Relaxed structures: Zn0.625Cd0.375Se/ZnS0.375Te0.625 on Zn0.625Cd0.375Se(001)

Each layer is strained to the substrate's lattice, and an alloy is one quasirandom cell.

A superlattice of the two layers (Cd7S11Se24Te13Zn41), relaxed in r2SCAN:
96
Lattice="8.235 0 0 0 8.235 0 0 0 34.8459" pbc="T T T"
Zn 4.085 0.024 0.564
Cd 4.094 4.119 0.609
Zn 0.032 0.142 0.664
Zn 0.033 3.968 0.668
Se 2.081 0.027 2.035
Se 6.157 0.027 1.995
Se 6.279 4.088 2.126
Se 1.961 4.089 2.165
Zn 2.024 6.214 3.43
Zn 6.214 6.213 3.433
Zn 2.048 2.018 3.491
Zn 6.191 2.018 3.49
Se 4.106 2.054 4.822
Se 4.104 6.175 4.754
Se 0.017 1.936 4.899
Se 0.017 6.283 4.875
Cd 0.053 4.115 6.413
Cd 4.033 4.136 6.444
Zn 0.033 8.217 6.413
Cd 4.028 8.21 6.449
Se 6.277 8.223 7.824
Se 6.169 4.116 7.967
Se 1.909 8.225 8.062
Se 2.033 4.116 8.201
Zn 2 2.015 9.543
Cd 6.219 2.002 9.517
Zn 2.001 6.211 9.547
Cd 6.221 6.22 9.526
Se 4.015 1.923 10.971
Se 4.015 6.301 10.971
Se 0.086 2.047 11.12
Se 0.088 6.173 11.119
Cd 4.117 4.113 12.448
Zn 0.024 4.114 12.506
Zn 0.017 8.223 12.509
Zn 4.089 8.228 12.494
Se 2.056 8.225 13.903
Se 6.172 8.228 13.901
Se 1.972 4.121 13.981
Se 6.278 4.121 13.991
Zn 2.031 2.035 15.28
Zn 6.206 2.034 15.347
Zn 2.04 6.195 15.309
Zn 6.2 6.199 15.371
Se 0.053 2.037 16.744
Se 4.072 2.055 16.655
Se 4.075 6.181 16.707
Se 0.053 6.191 16.759
Zn 3.971 0.03 18.081
Zn 0.184 4.11 18.133
Zn 3.97 4.089 18.069
Zn 0.182 8.234 18.162
S 2.105 0.025 19.542
Te 6.16 0.024 19.524
S 2.102 4.096 19.528
Te 6.164 4.098 19.51
Zn 2.186 6.177 20.79
Zn 2.088 2.063 20.883
Zn 6.024 6.175 21.044
Zn 6.166 2.066 21.127
S 0.056 2.062 22.267
S 4.067 2.065 22.275
S 4.048 6.181 22.289
Te 0.053 6.178 22.353
Zn 4.093 4.115 23.546
Zn 4.092 0.016 23.553
Zn 0.025 0.207 23.722
Zn 0.025 3.915 23.72
Te 2.117 4.06 25.244
Te 6.126 4.066 25.242
Te 2.114 0.07 25.256
Te 6.127 0.066 25.25
Zn 2.055 6.176 26.73
Zn 6.185 6.18 26.794
Zn 2.249 2.074 26.929
Zn 5.98 2.073 26.978
Te 0.042 2.079 28.36
S 4.07 2.067 28.4
Te 0.05 6.168 28.382
Te 4.079 6.173 28.368
Zn 3.975 0.157 29.813
Zn 3.972 3.963 29.835
Zn 0.198 0.021 29.955
Zn 0.191 4.104 30.011
S 2.123 0.057 31.307
Te 6.162 0.055 31.282
Te 6.137 4.069 31.339
S 2.135 4.067 31.352
Zn 2.201 6.204 32.548
Zn 2.081 2.036 32.71
Zn 5.984 6.205 32.797
Zn 6.202 2.032 32.961
S 4.074 1.959 34.06
S 0.073 2.056 34.121
Te 0.042 6.173 34.077
S 4.034 6.292 34.059
